Relaxed structures: Tl3Br2I

In Tl3Br2I, every Tl atom was replaced by K, Ag or In. Each began in the structure of Tl3Br2I, and the atoms and the lattice relaxed within its symmetry.

K3Br2I (P-6m2), held on the lattice of Tl3Br2I, relaxed in PBEsol (VASP):
{"group": "P-6m2", "cell": {"a": 4.542, "c": 12.375}, "sites": [["Br", "2h", "1/3", "2/3", 0.3372], ["I", "1a", 0, 0, 0], ["K", "1f", "2/3", "1/3", 0.5], ["K", "2i", "2/3", "1/3", 0.1787]]}
